Relaxed structures from a DFT study of H2 adsorbed on Ir(211)

They can include metastable forms and reference structures, such as a clean host or a free molecule. Learned potentials proposed many of the starting structures, and made any amorphous part.

A slab (H2Ir72), relaxed in rev-vdW-DF2 with the first 36 atoms held:
74
Lattice="10.5678 0 0 -2.1136 10.3543 0 0 0 25" pbc="T T F"
Ir 9.511 0.863 6
Ir 7.397 2.589 6
Ir 5.284 4.314 6
Ir 3.17 6.04 6
Ir 1.057 7.766 6
Ir -1.057 9.492 6
Ir 3.523 0 6.788
Ir 1.409 1.726 6.788
Ir -0.705 3.451 6.788
Ir 7.75 5.177 6.788
Ir 5.636 6.903 6.788
Ir 3.523 8.629 6.788
Ir 5.988 0.863 7.575
Ir 3.875 2.589 7.575
Ir 1.761 4.314 7.575
Ir -0.352 6.04 7.575
Ir 8.102 7.766 7.575
Ir 5.988 9.492 7.575
Ir 0 0 8.363
Ir 8.454 1.726 8.363
Ir 6.341 3.451 8.363
Ir 4.227 5.177 8.363
Ir 2.114 6.903 8.363
Ir 0 8.629 8.363
Ir 2.466 0.863 9.151
Ir 0.352 2.589 9.151
Ir 8.806 4.314 9.151
Ir 6.693 6.04 9.151
Ir 4.579 7.766 9.151
Ir 2.466 9.492 9.151
Ir 7.045 0 9.938
Ir 4.932 1.726 9.938
Ir 2.818 3.451 9.938
Ir 0.705 5.177 9.938
Ir -1.409 6.903 9.938
Ir 7.045 8.629 9.938
Ir 9.496 0.845 10.718
Ir 7.383 2.571 10.719
Ir 5.268 4.295 10.715
Ir 3.155 6.019 10.725
Ir 1.039 7.746 10.725
Ir -1.073 9.472 10.715
Ir 1.387 1.704 11.458
Ir 9.844 3.428 11.461
Ir 7.733 5.151 11.458
Ir 5.617 6.876 11.454
Ir 3.505 8.607 11.451
Ir 1.387 10.33 11.454
Ir 5.996 0.867 12.254
Ir 3.87 2.603 12.263
Ir 1.755 4.325 12.273
Ir -0.34 6.036 12.273
Ir 8.117 7.764 12.263
Ir 5.991 9.5 12.254
Ir 8.456 1.728 13.148
Ir 6.331 3.447 13.138
Ir 4.229 5.181 13.146
Ir 2.117 6.908 13.125
Ir 0.003 8.632 13.146
Ir 8.452 10.344 13.138
Ir 2.453 0.846 13.778
Ir 0.35 2.554 13.773
Ir 8.773 4.305 13.773
Ir 6.679 6.024 13.778
Ir 4.567 7.759 13.773
Ir 2.462 9.478 13.773
Ir 4.872 1.649 14.496
Ir 2.784 3.36 14.504
Ir 9.076 6.851 14.504
Ir 6.982 8.555 14.496
Ir 4.872 10.281 14.505
Ir 0.657 5.119 14.566
H 1.342 5.955 15.748
H 0.222 4.588 16.018

A slab (H2Ir72), relaxed in rev-vdW-DF2 with the first 36 atoms held:
74
Lattice="10.5678 0 0 -2.1136 10.3543 0 0 0 25" pbc="T T F"
Ir 9.511 0.863 6
Ir 7.397 2.589 6
Ir 5.284 4.314 6
Ir 3.17 6.04 6
Ir 1.057 7.766 6
Ir -1.057 9.492 6
Ir 3.523 0 6.788
Ir 1.409 1.726 6.788
Ir -0.705 3.451 6.788
Ir 7.75 5.177 6.788
Ir 5.636 6.903 6.788
Ir 3.523 8.629 6.788
Ir 5.988 0.863 7.575
Ir 3.875 2.589 7.575
Ir 1.761 4.314 7.575
Ir -0.352 6.04 7.575
Ir 8.102 7.766 7.575
Ir 5.988 9.492 7.575
Ir 0 0 8.363
Ir 8.454 1.726 8.363
Ir 6.341 3.451 8.363
Ir 4.227 5.177 8.363
Ir 2.114 6.903 8.363
Ir 0 8.629 8.363
Ir 2.466 0.863 9.151
Ir 0.352 2.589 9.151
Ir 8.806 4.314 9.151
Ir 6.693 6.04 9.151
Ir 4.579 7.766 9.151
Ir 2.466 9.492 9.151
Ir 7.045 0 9.938
Ir 4.932 1.726 9.938
Ir 2.818 3.451 9.938
Ir 0.705 5.177 9.938
Ir -1.409 6.903 9.938
Ir 7.045 8.629 9.938
Ir 9.496 0.845 10.719
Ir 7.383 2.57 10.719
Ir 5.269 4.296 10.719
Ir 3.155 6.022 10.719
Ir 1.042 7.747 10.719
Ir -1.072 9.473 10.719
Ir 1.387 1.698 11.454
Ir 9.841 3.424 11.454
Ir 7.727 5.15 11.454
Ir 5.614 6.875 11.454
Ir 3.5 8.601 11.454
Ir 1.387 10.327 11.454
Ir 5.993 0.868 12.254
Ir 3.879 2.594 12.254
Ir 1.766 4.319 12.254
Ir -0.348 6.045 12.254
Ir 8.106 7.771 12.254
Ir 5.993 9.497 12.254
Ir 8.453 1.724 13.149
Ir 6.339 3.449 13.149
Ir 4.226 5.175 13.149
Ir 2.112 6.901 13.149
Ir -0.002 8.627 13.149
Ir 8.453 10.352 13.149
Ir 2.454 0.849 13.777
Ir 0.34 2.574 13.777
Ir 8.795 4.3 13.777
Ir 6.681 6.026 13.777
Ir 4.568 7.751 13.777
Ir 2.454 9.477 13.777
Ir 4.871 1.65 14.499
Ir 2.757 3.377 14.499
Ir 0.643 5.102 14.499
Ir 9.097 6.828 14.499
Ir 6.984 8.553 14.499
Ir 4.87 10.279 14.499
H 5.349 4.532 16.798
H 5.416 4.596 17.545

A slab (H2Ir72), relaxed in rev-vdW-DF2 with the first 36 atoms held:
74
Lattice="10.5678 0 0 -2.1136 10.3543 0 0 0 25" pbc="T T F"
Ir 9.511 0.863 6
Ir 7.397 2.589 6
Ir 5.284 4.314 6
Ir 3.17 6.04 6
Ir 1.057 7.766 6
Ir -1.057 9.492 6
Ir 3.523 0 6.788
Ir 1.409 1.726 6.788
Ir -0.705 3.451 6.788
Ir 7.75 5.177 6.788
Ir 5.636 6.903 6.788
Ir 3.523 8.629 6.788
Ir 5.988 0.863 7.575
Ir 3.875 2.589 7.575
Ir 1.761 4.314 7.575
Ir -0.352 6.04 7.575
Ir 8.102 7.766 7.575
Ir 5.988 9.492 7.575
Ir 0 0 8.363
Ir 8.454 1.726 8.363
Ir 6.341 3.451 8.363
Ir 4.227 5.177 8.363
Ir 2.114 6.903 8.363
Ir 0 8.629 8.363
Ir 2.466 0.863 9.151
Ir 0.352 2.589 9.151
Ir 8.806 4.314 9.151
Ir 6.693 6.04 9.151
Ir 4.579 7.766 9.151
Ir 2.466 9.492 9.151
Ir 7.045 0 9.938
Ir 4.932 1.726 9.938
Ir 2.818 3.451 9.938
Ir 0.705 5.177 9.938
Ir -1.409 6.903 9.938
Ir 7.045 8.629 9.938
Ir 9.494 0.843 10.725
Ir 7.381 2.569 10.715
Ir 5.269 4.296 10.719
Ir 3.155 6.022 10.719
Ir 1.041 7.746 10.715
Ir -1.073 9.471 10.725
Ir 1.391 1.703 11.451
Ir 9.841 3.427 11.455
Ir 7.727 5.155 11.457
Ir 5.617 6.88 11.461
Ir 3.506 8.602 11.457
Ir 1.39 10.328 11.455
Ir 6.003 0.862 12.263
Ir 3.878 2.597 12.254
Ir 1.769 4.319 12.254
Ir -0.356 6.054 12.263
Ir 8.096 7.777 12.273
Ir 6.001 9.488 12.273
Ir 0.004 0.005 13.125
Ir 8.457 1.729 13.146
Ir 6.339 3.441 13.138
Ir 4.229 5.18 13.148
Ir 2.104 6.899 13.138
Ir 0.002 8.632 13.146
Ir 2.453 0.856 13.773
Ir 0.348 2.575 13.773
Ir 8.793 4.298 13.778
Ir 6.69 6.006 13.773
Ir 4.547 7.756 13.773
Ir 2.452 9.475 13.778
Ir 4.868 1.652 14.496
Ir 2.758 3.378 14.505
Ir 0.645 5.1 14.496
Ir 9.125 6.811 14.504
Ir 4.849 10.303 14.504
Ir 7 8.573 14.567
H 7.687 9.414 15.743
H 6.573 8.05 16.025

A slab (H2Ir72), relaxed in rev-vdW-DF2 with the first 36 atoms held:
74
Lattice="10.5678 0 0 -2.1136 10.3543 0 0 0 25" pbc="T T F"
Ir 9.511 0.863 6
Ir 7.397 2.589 6
Ir 5.284 4.314 6
Ir 3.17 6.04 6
Ir 1.057 7.766 6
Ir -1.057 9.492 6
Ir 3.523 0 6.788
Ir 1.409 1.726 6.788
Ir -0.705 3.451 6.788
Ir 7.75 5.177 6.788
Ir 5.636 6.903 6.788
Ir 3.523 8.629 6.788
Ir 5.988 0.863 7.575
Ir 3.875 2.589 7.575
Ir 1.761 4.314 7.575
Ir -0.352 6.04 7.575
Ir 8.102 7.766 7.575
Ir 5.988 9.492 7.575
Ir 0 0 8.363
Ir 8.454 1.726 8.363
Ir 6.341 3.451 8.363
Ir 4.227 5.177 8.363
Ir 2.114 6.903 8.363
Ir 0 8.629 8.363
Ir 2.466 0.863 9.151
Ir 0.352 2.589 9.151
Ir 8.806 4.314 9.151
Ir 6.693 6.04 9.151
Ir 4.579 7.766 9.151
Ir 2.466 9.492 9.151
Ir 7.045 0 9.938
Ir 4.932 1.726 9.938
Ir 2.818 3.451 9.938
Ir 0.705 5.177 9.938
Ir -1.409 6.903 9.938
Ir 7.045 8.629 9.938
Ir 9.495 0.842 10.718
Ir 7.381 2.569 10.718
Ir 5.269 4.294 10.718
Ir 3.156 6.021 10.717
Ir 1.04 7.748 10.717
Ir -1.073 9.473 10.719
Ir 1.388 1.702 11.455
Ir 9.843 3.426 11.457
Ir 7.731 5.151 11.456
Ir 5.619 6.876 11.456
Ir 3.502 8.603 11.456
Ir 1.387 10.332 11.456
Ir 5.992 0.872 12.258
Ir 3.873 2.606 12.263
Ir 1.762 4.328 12.263
Ir -0.339 6.043 12.264
Ir 8.12 7.767 12.263
Ir 5.997 9.497 12.257
Ir 8.453 1.725 13.149
Ir 6.337 3.45 13.147
Ir 4.23 5.183 13.14
Ir 2.126 6.917 13.13
Ir 0.006 8.631 13.14
Ir 8.454 10.35 13.146
Ir 2.453 0.847 13.775
Ir 0.333 2.561 13.771
Ir 8.785 4.289 13.771
Ir 6.68 6.024 13.775
Ir 4.576 7.758 13.775
Ir 2.46 9.485 13.775
Ir 4.867 1.657 14.499
Ir 2.754 3.374 14.52
Ir 0.646 5.102 14.544
Ir 9.096 6.825 14.523
Ir 6.991 8.55 14.5
Ir 4.876 10.285 14.502
H 1.993 4.605 15.618
H -0.111 6.318 15.615

A slab (H2Ir72), relaxed in rev-vdW-DF2 with the first 36 atoms held:
74
Lattice="10.5678 0 0 -2.1136 10.3543 0 0 0 25" pbc="T T F"
Ir 9.511 0.863 6
Ir 7.397 2.589 6
Ir 5.284 4.314 6
Ir 3.17 6.04 6
Ir 1.057 7.766 6
Ir -1.057 9.492 6
Ir 3.523 0 6.788
Ir 1.409 1.726 6.788
Ir -0.705 3.451 6.788
Ir 7.75 5.177 6.788
Ir 5.636 6.903 6.788
Ir 3.523 8.629 6.788
Ir 5.988 0.863 7.575
Ir 3.875 2.589 7.575
Ir 1.761 4.314 7.575
Ir -0.352 6.04 7.575
Ir 8.102 7.766 7.575
Ir 5.988 9.492 7.575
Ir 0 0 8.363
Ir 8.454 1.726 8.363
Ir 6.341 3.451 8.363
Ir 4.227 5.177 8.363
Ir 2.114 6.903 8.363
Ir 0 8.629 8.363
Ir 2.466 0.863 9.151
Ir 0.352 2.589 9.151
Ir 8.806 4.314 9.151
Ir 6.693 6.04 9.151
Ir 4.579 7.766 9.151
Ir 2.466 9.492 9.151
Ir 7.045 0 9.938
Ir 4.932 1.726 9.938
Ir 2.818 3.451 9.938
Ir 0.705 5.177 9.938
Ir -1.409 6.903 9.938
Ir 7.045 8.629 9.938
Ir 9.497 0.845 10.718
Ir 7.383 2.571 10.718
Ir 5.268 4.295 10.715
Ir 3.155 6.019 10.725
Ir 1.04 7.746 10.725
Ir -1.073 9.472 10.715
Ir 1.387 1.704 11.458
Ir 9.845 3.428 11.461
Ir 7.733 5.151 11.458
Ir 5.617 6.876 11.454
Ir 3.505 8.607 11.451
Ir 1.387 10.331 11.454
Ir 5.997 0.868 12.254
Ir 3.871 2.603 12.263
Ir 1.756 4.326 12.273
Ir -0.34 6.037 12.273
Ir 8.117 7.765 12.263
Ir 5.991 9.501 12.254
Ir 8.456 1.728 13.148
Ir 6.331 3.448 13.138
Ir 4.229 5.181 13.146
Ir 2.118 6.908 13.125
Ir 0.004 8.632 13.146
Ir 8.453 10.344 13.138
Ir 2.453 0.846 13.778
Ir 0.35 2.554 13.773
Ir 8.773 4.305 13.773
Ir 6.679 6.024 13.778
Ir 4.567 7.759 13.773
Ir 2.462 9.478 13.773
Ir 4.872 1.649 14.496
Ir 2.784 3.36 14.504
Ir 9.076 6.852 14.504
Ir 6.982 8.555 14.496
Ir 4.872 10.281 14.505
Ir 0.657 5.119 14.567
H 1.334 5.949 15.756
H 0.22 4.582 16.016
